Relaxed structures: amorphous Hf58La28Al14 oxynitride with 10% N

A learned potential made each cell by melting and quenching, and DFT then relaxed it at 0 K.

A cell of the glass, with its volume free (Al5Hf21La11N6O57), relaxed in r2SCAN+rVV10:
100
Lattice="11.1281 0 0 0 11.1281 0 0 0 11.1281" pbc="T T T"
O 0.943 8.599 0.022
Hf 5.591 2.269 0.365
La 1.803 4.255 0.367
Hf 5.177 6.262 0.381
O 7.344 5.979 0.616
O 7.617 2.693 0.674
O 4.737 8.43 0.665
N 5.459 4.255 0.91
O 9.536 0.597 1.011
O 0.694 2.144 1.09
O 2.982 10.257 1.082
Al 8.877 10.079 1.451
O 9.705 8.442 1.659
O 7.107 9.801 1.655
O 9.588 3.618 1.839
Hf 7.571 4.428 1.849
O 0.517 6.053 1.833
Hf 0.65 8.165 1.99
Al 3.719 8.921 2.009
La 2.886 1.29 2.189
O 4.512 6.302 2.331
N 5.161 1.856 2.362
O 0.564 10.289 2.38
O 2.694 3.645 2.592
Al 10.491 4.978 2.589
Hf 4.587 4.322 2.798
O 8.95 5.823 2.854
O 2.428 8.163 2.927
La 10.425 1.488 3.085
Al 6.444 9.582 3.234
O 4.747 9.272 3.356
Hf 9.107 7.765 3.474
O 8.937 10.153 3.465
N 6.586 4.021 3.699
Hf 6.341 1.954 3.978
O 7.198 8.179 3.984
O 1.499 1.372 4.079
O 10.955 4.158 4.097
O 11.029 8.011 4.078
O 6.477 10.978 4.28
O 8.432 1.831 4.403
O 3.826 4.878 4.702
La 1.096 10.226 4.74
La 4.066 7.376 4.854
La 1.881 3.498 5.09
O 4.866 2.272 5.291
O 9.011 6.662 5.311
Hf 8.497 10.964 5.355
La 8.929 4.158 5.457
O 5.999 6.106 5.48
N 10.42 0.18 5.728
O 3.256 9.956 5.75
Hf 5.348 4.247 5.936
Hf 7.308 7.572 6.014
Hf 5.231 10.753 6.014
La 11.086 6.901 6.424
N 5.682 8.829 6.367
O 1.623 5.394 6.483
O 6.952 0.711 6.552
O 8.556 9.229 6.585
O 7.086 3.544 6.795
O 10.783 2.802 6.88
O 1.702 0.689 7.29
O 3.875 6.956 7.351
O 1.275 8.727 7.443
O 4.052 4.089 7.456
O 9.813 5.264 7.541
Hf 10.854 0.889 7.606
O 4.418 0.205 7.698
O 7.006 6.758 7.805
Hf 2.732 10.154 7.768
Hf 7.406 2.106 8.188
O 8.831 0.575 8.258
Hf 2.775 5.538 8.274
Hf 5.357 7.975 8.265
Hf 10.844 3.894 8.622
Hf 8.724 9.723 8.667
La 3.495 2.09 8.786
O 0.998 6.385 8.901
O 9.654 7.814 8.878
O 6.725 9.57 8.85
O 1.785 3.81 9.008
O 10.837 10.21 8.964
N 8.729 3.309 9.249
O 3.849 9.031 9.221
Hf 0.411 8.236 9.29
O 5.867 2.245 9.386
La 8.257 5.857 9.499
O 10.954 1.855 9.553
O 2.513 11.08 9.685
O 6.184 7.418 10.092
O 3.663 5.758 10.193
O 10.669 4.374 10.642
Al 3.742 10.179 10.615
O 8.5 9.722 10.734
Hf 6.455 9.378 10.884
O 5.293 11.018 10.865
La 0.594 0.018 11.102
O 3.53 2.344 11.113
Hf 9.597 2.624 11.057

A cell of the glass, with its volume free (Al5Hf22La10N7O56), relaxed in r2SCAN+rVV10:
100
Lattice="11.1574 0 0 0 11.1574 0 0 0 11.1574" pbc="T T T"
O 5.646 5.972 0.17
Al 5.539 10.768 0.187
Hf 2.121 3.179 0.263
O 2.488 8.762 0.437
Al 8.052 10.145 0.505
O 6.971 0.578 0.652
O 10.797 6.259 0.668
La 3.491 6.737 0.926
O 6.918 3.673 1.048
La 8.904 2.083 1.054
Al 1.164 9.718 1.153
O 1.975 4.995 1.25
O 3.417 2.059 1.361
Hf 9.533 7.636 1.649
O 4.707 10.219 1.647
N 0.289 2.83 1.728
O 7.584 7.117 1.732
O 1.641 11.139 2.05
Hf 6.447 5.495 2.121
Hf 0.204 4.82 2.166
O 11.106 8.99 2.187
O 8.359 9.661 2.158
Hf 3.632 0.517 2.488
O 4.67 4.418 2.503
O 9.504 5.607 2.656
O 5.115 6.914 2.742
O 9.815 0.77 2.816
O 2.461 7.422 2.965
La 6.221 8.863 3.115
Hf 0.592 1.333 3.271
O 5.317 1.13 3.529
O 9.489 7.96 3.698
Hf 5.488 3.152 3.804
O 0.983 5.264 3.92
Hf 9.48 10.116 3.858
N 6.946 4.769 4.136
O 2.609 0.868 4.187
La 3.389 5.65 4.198
La 0.821 7.973 4.271
Hf 8.722 6.097 4.463
O 7.713 10.38 4.734
O 0.042 11 4.694
O 0.997 2.711 4.811
O 9.448 3.892 4.859
O 5.056 9.812 4.911
O 7.378 7.565 5.153
O 6.701 2.336 5.331
N 4.167 3.49 5.257
Hf 5.974 0.336 5.42
O 10.405 6.275 5.514
Al 7.883 3.68 5.626
Hf 0.127 4.341 5.638
Hf 2.761 2.009 5.834
O 4.328 6.902 5.882
O 9.876 9.264 5.957
O 1.7 9.08 6.092
Hf 6.176 6.387 6.467
O 8.067 5.305 6.598
Hf 7.874 9.102 6.637
O 1.478 5.491 6.662
Hf 0.391 10.61 6.713
N 4.501 0.933 6.778
La 4.051 9.046 6.922
N 1.448 1.196 7.244
Hf 5.342 3.021 7.153
O 6.989 10.825 7.154
O 7.633 2.947 7.387
O 10.588 3.604 7.466
La 10.793 7.23 7.519
N 6.412 7.936 7.641
O 5.292 4.961 7.653
O 3.357 3.004 7.813
N 10.173 0.391 8.214
O 0.43 9.196 8.323
La 2.979 5.365 8.39
O 8.89 8.724 8.386
Hf 8.799 4.238 8.493
O 2.816 10.275 8.536
Hf 0.18 2.069 8.648
Hf 3.377 1.028 8.742
La 7.588 1.015 8.952
O 3.581 7.652 8.995
O 5.734 2.563 9.159
O 9.778 5.904 9.196
O 1.142 6.871 9.491
O 7.266 4.941 9.559
Hf 2.046 8.782 9.625
Hf 10.115 9.967 9.554
O 9.266 2.738 9.76
La 7.262 7.386 9.859
O 1.808 1.715 9.953
O 0.795 4.109 9.976
O 4.674 0.307 10.052
Al 0.064 5.695 10.224
O 3.71 4.192 10.508
Hf 5.77 4.052 10.571
O 0.575 10.027 10.706
O 9.126 0.114 10.781
O 6.586 9.405 10.9
O 9.129 8.66 11.043

A cell of the glass, with its volume free (Al6Hf21La10N6O57), relaxed in r2SCAN+rVV10:
100
Lattice="11.2214 0 0 0 11.2214 0 0 0 11.2214" pbc="T T T"
O 7.26 4.95 0.107
O 5.364 10.826 0.143
O 7.912 10.949 0.061
La 8.935 3.378 0.211
O 4.63 6.142 0.175
O 1.122 2.351 0.406
Hf 9.829 0.103 0.629
Al 6.393 0.992 0.726
O 0.688 8.175 0.682
Hf 3.07 1.77 0.791
Hf 6.451 6.601 0.869
O 5.035 2.102 1.192
Hf 2.33 6.88 1.179
O 5.982 8.621 1.23
O 10.662 4.592 1.347
O 2.775 11.098 1.334
Hf 4.207 9.613 1.507
O 2.219 4.95 1.621
O 10.056 1.784 1.729
O 9.733 7.309 1.889
O 9.856 9.933 2.115
O 7.316 1.418 2.226
Hf 0.516 2.962 2.245
Al 11.103 8.585 2.224
N 2.623 2.476 2.704
N 3.593 7.777 2.698
O 6.768 6.515 2.815
O 0.919 6.98 2.886
Hf 10.406 5.747 3.046
O 4.913 10.557 3.118
O 4.736 4.672 3.28
La 8.037 8.649 3.313
O 1.021 9.456 3.354
La 5.348 2.353 3.484
O 9.053 4.29 3.547
Hf 2.743 4.472 3.545
O 0.645 4.422 3.832
La 2.159 0.295 3.886
La 8.996 1.49 3.879
O 0.15 1.757 3.942
Hf 5.054 6.64 3.942
Hf 2.104 7.995 4.281
O 9.742 7.221 4.376
O 5.928 8.377 4.541
O 8.299 10.729 4.732
Al 5.039 9.946 4.775
O 2.997 6.176 4.875
O 4.46 0.804 5.096
Al 8.42 4.315 5.149
O 7.114 3.12 5.218
O 3.341 9.467 5.192
O 2.944 3.483 5.371
O 5.345 5.87 5.817
O 1.534 0.368 6.13
La 0.751 2.919 6.061
O 8.135 5.768 6.076
Al 9.363 7.087 6.051
O 1.23 8.275 6.172
O 9.605 3.543 6.261
O 5.928 10.218 6.318
O 8.431 8.497 6.473
Hf 3.884 4.806 6.714
Hf 7.95 10.449 6.68
O 10.58 6.154 6.91
Hf 4.986 0.791 6.979
Al 6.794 2.896 6.97
Hf 2.313 10.001 7.035
O 4.992 2.998 7.194
N 7.007 1.145 7.4
La 6.497 7.216 7.424
O 1.95 5.074 7.546
O 9.545 0.185 7.695
Hf 1.056 6.96 7.691
Hf 9.182 4.856 7.953
O 3.822 10.87 7.973
O 0.675 2.352 8.322
O 7.49 3.811 8.279
O 2.637 8.22 8.431
N 4.642 5.63 8.468
O 8.354 6.49 8.642
O 1.262 10.486 8.657
O 7.484 10.072 8.82
Hf 11.06 0.668 8.891
N 0.017 7.865 9.141
Hf 7.95 0.803 9.246
O 5.509 8.232 9.404
O 10.204 4.612 9.654
Hf 3.889 7.07 9.666
La 1.442 4.003 9.924
La 5.449 3.914 10.004
Hf 1.311 9.029 10.108
N 9.653 1.466 10.164
O 3.421 2.86 10.279
O 2.061 6.288 10.362
O 6.885 1.991 10.507
Hf 6.661 9.378 10.574
La 9.853 6.851 10.658
O 0.016 10.58 10.724
O 7.8 7.793 11.085
O 3.165 8.55 11.186

A cell of the glass, with its volume free (Al5Hf22La11N6O59), relaxed in r2SCAN+rVV10:
103
Lattice="11.2651 0 0 0 11.2651 0 0 0 11.2651" pbc="T T T"
N 0.974 1.927 0.116
O 9.669 6.115 0.096
O 1.139 7.04 0.125
Hf 2.672 5.421 0.226
O 3.596 3.608 0.297
O 7.176 4.162 0.33
Hf 7.464 8.808 0.407
O 8.334 0.824 0.556
Hf 1.815 0.209 0.806
O 5.92 1.507 0.829
N 1.029 4.611 1.147
Hf 7.985 5.757 1.381
O 2.464 9.41 1.364
N 6.016 10.014 1.438
Hf 11.12 6.195 1.64
O 3.576 6.175 1.943
Hf 1.266 2.848 2.101
Hf 7.154 0.398 2.156
O 7.856 7.641 2.195
La 4.898 3.111 2.28
N 10.82 8.162 2.253
O 0.383 10.926 2.29
O 2.622 1.252 2.43
O 9.563 5.155 2.478
Al 0.969 9.247 2.488
La 4.441 8.506 2.771
O 8.68 10.336 2.81
O 6.813 5.011 2.952
O 10.985 2.22 3.153
O 5.67 1.213 3.397
O 2.728 3.661 3.382
O 8.354 1.522 3.482
O 0.983 6.158 3.513
Hf 9.367 8.496 3.539
Hf 10.15 0.34 3.606
Hf 2.88 5.62 3.809
O 2.113 9.004 3.807
La 9.378 3.699 4.253
O 4.511 6.794 4.341
La 3.211 0.254 4.515
O 5.01 9.906 4.583
O 4.837 4.134 4.7
Hf 6.182 5.599 4.716
N 10.657 9.798 4.75
O 9.709 6.935 4.845
Al 0.082 6.208 5.051
Al 1.057 9.033 5.263
La 6.878 0.908 5.395
O 11.039 4.534 5.423
O 6.829 7.399 5.432
O 9.929 1.071 5.564
O 7.87 10.008 5.737
O 1.773 2.038 5.788
O 2.546 5.192 5.79
Hf 3.341 3.331 5.911
O 7.693 4.733 5.879
O 4.55 1.62 5.996
O 0.97 7.429 5.977
O 2.003 10.276 6.053
Hf 5.897 9.061 6.194
Hf 9.691 10.41 6.678
Hf 0.055 2.051 6.884
La 8.608 6.951 6.964
O 7.009 2.426 7.146
Al 8.128 3.734 7.343
O 5.852 10.97 7.31
O 9.778 3.225 7.354
O 4.296 8.562 7.402
O 9.973 8.692 7.615
O 3.935 3.559 7.733
O 11.198 0.19 7.752
La 2.11 6.253 7.846
O 6.953 8.56 7.914
Hf 5.197 1.917 8.021
La 2.244 10.569 8.219
O 8.61 11.05 8.338
O 11.019 6.058 8.487
O 5.424 6.197 8.549
O 0.925 2.536 8.63
O 8.102 5.022 8.596
Al 7.003 10.437 8.615
O 3.454 1.222 8.762
O 1.599 8.313 8.903
Hf 5.154 8.117 9.136
O 5.924 3.303 9.48
O 6.308 0.79 9.569
O 2.028 4.624 9.704
La 10.723 4.187 9.76
Hf 6.525 5.192 9.757
La 10.598 7.935 9.789
O 9.089 2.495 9.948
Hf 2.504 2.562 10.03
O 3.853 9.673 9.996
N 6.386 9.519 10.101
La 10.073 0.339 10.191
O 3.712 7.048 10.429
O 0.962 10.229 10.564
Hf 7.295 2.266 10.724
Hf 2.353 8.538 10.763
O 9.158 9.416 10.91
Hf 5.193 11.001 11.005
O 6.913 6.835 11.053
O 3.455 0.787 11.159

A cell of the glass, with its volume free (Al5Hf22La10N7O56), relaxed in r2SCAN+rVV10:
100
Lattice="11.0514 0 0 0 11.0514 0 0 0 11.0514" pbc="T T T"
N 2.841 6.927 0.114
N 10.597 8.818 0.139
O 9.857 3.466 0.167
Hf 0.088 1.834 0.259
O 6.874 1.835 0.319
O 4.222 4.368 0.454
N 7.324 10.09 0.504
Al 3.484 8.657 0.641
La 6.221 6.608 0.792
O 1.595 3.077 0.964
O 7.549 4.627 1.032
Al 0.825 9.729 1.144
O 4.091 1.753 1.367
Hf 8.159 0.72 1.466
O 10.381 5.966 1.48
Hf 9.493 7.681 1.543
O 0.71 0.34 1.737
O 4.912 8.504 1.723
La 1.802 5.265 1.881
La 5.831 3.156 2
Hf 9.479 4.161 2.005
O 2.231 8.879 2.058
O 9.568 2.019 2.246
Hf 6.464 9.512 2.428
N 7.54 7.648 2.633
O 6.327 0.666 2.668
O 10.684 8.865 2.871
O 8.539 10.404 2.925
La 2.74 1.249 3.094
O 0.086 4.12 3.188
O 5.521 5.285 3.461
O 8.173 4.088 3.627
O 1.085 6.48 3.828
Hf 1.413 8.47 3.816
La 10.454 0.446 3.912
O 2.904 4.112 3.878
Hf 7.307 5.946 4.247
O 1.6 10.462 4.187
O 5.186 2.651 4.291
O 9.294 6.481 4.336
O 0.985 2.005 4.386
O 6.245 9.785 4.498
Al 4.536 4.292 4.575
La 8.659 8.732 4.624
Hf 6.091 0.827 4.733
Hf 1.154 3.88 4.919
O 3.848 0.572 5.208
N 8.003 1.482 5.224
Al 10.883 6.346 5.179
O 2.725 8.515 5.393
Hf 8.695 3.388 5.509
O 10.869 8.134 5.643
O 10.416 4.618 5.764
O 6.892 7.156 5.803
O 7.27 4.607 6.007
Hf 2.478 10.516 6.087
O 4.571 4.597 6.272
O 1.385 5.955 6.288
O 0.305 10.908 6.286
O 8.625 9.914 6.505
O 6.076 0.47 6.758
O 1.35 2.979 6.772
La 5.917 9.079 6.976
Hf 2.624 7.406 7.096
O 9.537 2.331 7.151
Hf 8.102 0.681 7.271
Hf 10.554 9.3 7.34
La 4.254 2.449 7.443
O 4.565 7.013 7.375
Hf 6.086 5.561 7.496
O 3.734 9.666 7.551
O 2.26 0.725 7.718
Hf 0.293 1.429 7.701
N 1.317 8.75 8.182
La 0.625 4.624 8.287
O 5.745 3.927 8.543
O 8.05 5.611 8.521
O 9.952 10.96 8.505
O 9.301 8.323 8.59
O 2.199 6.287 8.771
O 7.194 10.089 8.838
O 7.287 1.547 8.887
O 2.903 3.791 9.193
O 0.136 2.5 9.336
Al 9.018 6.784 9.377
Hf 3.013 10.647 9.351
N 4.359 1.208 9.511
O 5.597 6.323 9.616
O 10.697 6.294 9.629
La 7.882 3.517 9.816
Hf 3.787 5.559 9.887
Hf 1.117 7.717 9.978
Hf 6.106 0.235 10.126
Hf 8.915 9.768 10.132
O 1.826 0.975 10.417
O 4.521 9.752 10.463
Hf 3.211 2.465 10.769
O 2.039 9.481 10.804
O 8.308 7.42 10.881
O 9.555 0.487 11.018

A cell of the glass, with its volume free (Al5Hf21La11N6O57), relaxed in r2SCAN+rVV10:
100
Lattice="11.2555 0 0 0 11.2555 0 0 0 11.2555" pbc="T T T"
Hf 0.985 7.755 0.055
La 0.495 3.773 0.238
O 3.286 10.64 0.244
N 7.048 3.903 0.376
O 3.03 7.815 0.418
Al 6.2 7.847 0.614
O 9.927 5.287 0.901
O 4.843 1.736 1.045
Hf 7.923 5.493 1.257
O 1.621 1.774 1.427
O 0.873 9.52 1.392
Al 6.273 2.695 1.507
O 5.77 6.323 1.477
Al 9.039 1.1 1.608
O 5.805 9.161 1.71
Hf 3.365 2.855 1.856
O 0.454 6.987 2.039
O 7.406 1.51 2.104
O 2.924 4.926 2.117
La 3.444 9.547 2.322
O 9.102 10.742 2.302
O 8.699 7.184 2.427
O 5.218 3.717 2.547
O 10.158 2.075 2.577
Al 10.278 5.954 2.608
La 10.371 9 2.911
O 8.836 4.872 3.2
Hf 4.822 5.588 3.181
O 3.556 7.325 3.169
Hf 1.907 6.243 3.266
La 6.848 10.619 3.286
O 0.323 4.703 3.428
La 0.91 0.924 3.466
O 4.407 0.055 3.841
O 2.722 2.487 3.824
Hf 10.027 3.354 4.083
O 10.289 6.927 4.24
O 0.988 9.886 4.189
O 6.35 5.801 4.335
Hf 8.12 6.648 4.416
O 7.801 8.574 4.69
O 3.347 5.179 4.773
N 0.277 2.372 5.087
Hf 3.949 1.498 5.216
O 1.469 6.693 5.211
O 5.447 2.725 5.28
Hf 1.574 3.954 5.336
O 7.879 11.107 5.313
O 8.767 3.22 5.555
O 3.442 8.973 5.552
Al 1.825 9.711 5.681
O 8.883 6.081 6.227
Hf 10.882 6.944 6.2
O 2.435 0.009 6.292
O 2.783 2.88 6.526
Hf 3.14 7.158 6.46
La 7.231 1.65 6.606
N 0.057 4.759 6.609
O 5.071 6.666 6.631
O 9.999 8.879 6.625
Hf 8.079 9.523 6.562
O 5.04 0.705 6.777
La 4.882 4.364 6.9
O 1.246 8.543 6.907
O 6.068 9.223 6.947
Hf 4.331 10.168 7.098
Hf 9.231 4.295 7.241
O 7.179 3.896 7.468
La 0.801 1.698 7.661
O 2.723 5.66 7.81
O 9.586 2.285 7.971
O 8.137 10.925 8.02
O 3.818 8.275 8.16
N 10.759 6.878 8.337
Hf 5.851 7.567 8.322
O 7.881 7.948 8.341
Hf 11.196 9.005 8.54
Hf 0.905 5.365 8.616
O 10.784 11.026 8.876
O 4.42 10.626 9.016
O 5.913 5.772 9.136
O 4.913 3.496 9.162
O 8.764 4.966 9.219
Hf 8.995 0.928 9.279
O 0.393 3.558 9.256
O 7.219 1.879 9.414
O 2.017 1.201 9.467
Hf 6.886 3.902 9.559
Hf 9.036 6.95 9.596
N 1.54 9.097 9.762
La 4.223 1.467 10.031
Hf 3.548 9.189 10.155
O 5.371 8.114 10.312
O 10.328 8.332 10.441
N 1.372 5.847 10.572
La 3.833 5.532 10.72
La 0.872 11.241 11.017
O 9.691 1.127 11.215
O 3.003 3.492 11.232
O 7.727 7.083 11.207
